Relaxed crystal structures

AgCd2GaO4 (I-4), relaxed in HSE06:
{"group": "I-4", "cell": {"a": 4.864, "c": 10.134}, "sites": [["Cd", "2a", 0, 0, 0], ["Ga", "2b", 0, 0, 0.5], ["Cd", "2c", 0, 0.5, 0.25], ["Ag", "2d", 0, 0.5, 0.75], ["O", "8g", 0.2641, 0.2954, 0.1054]]}
